Relaxed surfaces of CdBe5Se6 (Cm)

Miller indices refer to the conventional cell with roughly a = 6.5 Å, b = 11.3 Å, c = 6.5 Å, beta = 109.5°. A slab's termination, or an adsorbate's site, needn't be the most stable one. Unless it was free, the lattice is the bulk crystal's, which may come from another functional.

A (101) slab (30 Be, 6 Cd and 36 Se atoms), relaxed in r2SCAN with the first 24 atoms held:
72
Lattice="10.6257 0 0 0 11.3159 0 0 0 24.1594" pbc="T T F"
Se 3.799 0 10.958
Be 7.976 1.872 11.13
Be 2.651 1.952 11.128
Se 9.444 3.517 11.106
Be 2.615 5.658 11.147
Cd 8.007 5.658 11.133
Se 9.444 7.799 11.106
Be 2.651 9.364 11.128
Be 7.976 9.444 11.13
Se 3.992 3.795 11.151
Se 3.992 7.521 11.151
Se 9.141 0 11.318
Se 1.14 5.658 12.841
Cd 5.348 0 13.017
Be 10.581 0 13.03
Se 1.333 1.863 13.035
Se 6.785 2.141 12.99
Be 10.618 3.706 13.012
Be 5.317 3.786 13.014
Be 5.317 7.53 13.014
Be 10.618 7.61 13.012
Se 6.785 9.175 12.99
Se 1.333 9.453 13.035
Se 6.481 5.658 13.202
Se 8.901 0 7.014
Se 4.301 3.483 7.194
Se 4.301 7.833 7.194
Se 4.082 0 7.328
Se 9.251 3.755 7.438
Se 9.251 7.56 7.438
Cd 3.033 5.658 7.578
Be 3.12 1.845 7.836
Be 8.159 1.88 7.842
Be 8.159 9.435 7.842
Be 3.12 9.471 7.836
Be 8.253 5.658 7.88
Se 6.426 5.658 9.034
Cd 10.534 0 9.058
Be 5.263 0 9.223
Se 1.468 2.088 9.213
Be 5.274 3.711 9.194
Be 10.62 3.777 9.211
Be 10.62 7.539 9.211
Be 5.274 7.605 9.194
Se 1.468 9.228 9.213
Se 6.594 1.862 9.362
Se 1.182 5.658 9.366
Se 6.594 9.454 9.362
Se 9.144 0 14.743
Se 9.282 3.795 14.845
Se 9.282 7.521 14.845
Be 7.975 1.928 14.88
Se 4.07 3.589 14.858
Se 4.07 7.727 14.858
Be 7.975 9.388 14.88
Be 2.61 1.898 14.99
Be 7.932 5.658 14.951
Be 2.61 9.418 14.99
Cd 2.493 5.658 15.141
Se 3.796 0 15.192
Be 5.731 3.733 16.244
Be 5.731 7.583 16.244
Be 5.674 0 16.283
Be 0.197 3.857 16.379
Be 0.197 7.459 16.379
Cd 0.323 0 16.584
Se 6.739 1.865 16.735
Se 6.739 9.45 16.735
Se 6.663 5.658 16.79
Se 1.492 2.233 16.898
Se 1.492 9.083 16.898
Se 0.925 5.658 17.25

A (010) slab (10 Be, 2 Cd and 12 Se atoms), relaxed in r2SCAN:
24
Lattice="6.5085 0 0 2.1559 6.1509 0 0 0 24.32" pbc="T T F"
Se 1.311 0.914 6.95
Se 5.416 3.838 7.485
Be 7.375 2.867 7.816
Be 5.152 6.007 7.852
Cd 0.121 0.093 9.121
Be 4.355 3.085 9.321
Se 2.188 3.667 9.332
Se 4.166 0.844 9.397
Be 1.115 3.121 11.24
Se 5.463 3.867 11.204
Be 3.288 0.026 11.317
Se 1.204 0.889 11.398
Se 2.282 3.964 12.922
Be 4.366 3.101 13.003
Be 0.037 0.046 13.08
Se 4.385 0.792 13.116
Se 5.244 3.919 14.923
Be 3.277 0.01 14.999
Se 1.11 0.591 14.988
Cd 1.199 3.169 15.199
Be 4.074 2.932 16.468
Be 8.453 5.943 16.504
Se 4.338 0.763 16.835
Se 2.389 3.99 17.369

A (13-3) slab (30 Be, 6 Cd and 36 Se atoms), relaxed in r2SCAN with the first 24 atoms held:
72
Lattice="11.2959 0 0 3.7645 10.6625 0 0 0 24.2192" pbc="T T F"
Se 13.195 9.517 10.951
Se 1.895 3.989 11.143
Be 7.523 5.369 11.142
Cd 7.584 10.65 11.142
Be 7.557 0 11.158
Se 5.683 3.957 11.165
Be 3.824 5.276 11.208
Be 11.287 5.309 11.191
Se 5.471 9.186 11.187
Se 9.685 9.156 11.206
Be 3.806 10.642 11.173
Se 9.398 4.11 11.387
Se 7.553 6.848 12.832
Se 7.55 1.321 13.023
Se 11.338 1.288 13.046
Be 1.882 2.7 13.023
Be 5.68 7.994 13.039
Cd 13.239 7.981 13.022
Be 5.646 2.64 13.072
Be 9.479 2.607 13.088
Se 4.043 6.487 13.086
Se 11.126 6.518 13.068
Be 9.46 7.973 13.053
Se 3.756 1.441 13.268
Se 9.439 4.399 6.981
Se 1.554 3.797 7.255
Se 6.02 3.829 7.286
Se 13.201 9.277 7.386
Se 5.69 9.21 7.466
Se 9.403 9.196 7.466
Cd 3.776 4.968 7.615
Be 7.626 5.142 7.811
Be 11.262 5.114 7.817
Be 3.823 10.22 7.947
Be 11.271 10.205 7.931
Be 7.552 10.282 7.914
Se 3.79 1.524 8.982
Cd 9.425 2.803 9.069
Be 1.879 2.703 9.175
Be 5.702 2.7 9.188
Se 7.362 1.216 9.298
Se 11.504 1.23 9.323
Se 7.545 6.685 9.334
Be 9.477 7.936 9.307
Be 5.624 7.961 9.315
Be 13.2 8.039 9.25
Se 11.348 6.652 9.353
Se 3.749 6.751 9.475
Se 1.905 4.167 14.758
Se 9.464 9.345 14.832
Be 7.544 0.041 14.942
Se 5.671 9.377 14.874
Be 0.016 0.02 15.02
Se 5.525 3.849 14.981
Se 9.635 3.816 14.986
Be 3.808 5.314 14.965
Be 11.321 5.324 14.956
Be 7.596 10.635 15.031
Cd 7.588 5.437 15.091
Se 13.187 9.476 15.127
Be 5.699 2.177 16.349
Be 13.197 7.656 16.294
Be 5.672 7.774 16.349
Be 9.449 7.778 16.348
Be 9.447 2.173 16.371
Cd 1.979 2.347 16.569
Se 7.559 1.251 16.818
Se 3.806 6.666 16.751
Se 11.301 6.659 16.753
Se 4.07 0.964 17.015
Se 11.141 1.041 17.005
Se 7.563 7.04 17.159

A (22-1) slab (20 Be, 4 Cd and 24 Se atoms), relaxed in r2SCAN with the first 19 atoms held:
48
Lattice="6.5294 0 0 1.1041 12.4329 0 0 0 25.081" pbc="T T F"
Be 1.104 11.851 10.467
Se 6.52 1.676 10.819
Be 4.346 2.46 10.983
Be 2.211 5.487 11.411
Se 4.253 4.639 11.486
Se 2.216 7.744 11.771
Be 6.609 8.526 11.91
Se 6.845 10.738 12.225
Cd 4.397 11.542 12.311
Se 3.256 1.644 12.77
Be 1.048 2.175 12.776
Se 0.956 4.415 12.903
Be 5.455 5.199 13.257
Se 5.445 7.457 13.609
Be 3.271 8.241 13.774
Be 1.136 11.268 14.201
Se 3.178 10.42 14.276
Se 6.567 1.092 14.561
Be 4.43 1.874 14.701
Se 4.082 5.202 7.103
Se 6.558 2.459 7.176
Be 4.67 3.151 7.676
Be 2.42 6.094 8.104
Se 2.165 8.282 8.088
Se 6.618 11.381 8.524
Be 6.842 9.245 8.746
Se 3.291 1.946 9.043
Be 1.061 2.664 8.996
Be 4.726 12.212 9.049
Cd 5.385 5.699 9.272
Se 1.314 4.899 9.498
Be 3.241 8.819 9.947
Se 5.423 8.228 10.027
Se 3.179 11.069 10.077
Se 4.616 4.084 15.05
Cd 2.108 4.771 15.224
Be 6.491 7.926 15.521
Se 2.22 7.391 15.585
Se 6.329 10.227 15.689
Be 4.296 11.113 16.106
Be 1.357 1.806 16.157
Se 3.292 0.869 16.43
Be 5.842 4.78 16.65
Be 3.792 7.937 17.023
Se 0.984 3.607 17.311
Se 5.643 6.878 17.314
Cd 1.477 10.156 17.49
Se 3.841 9.872 18.061
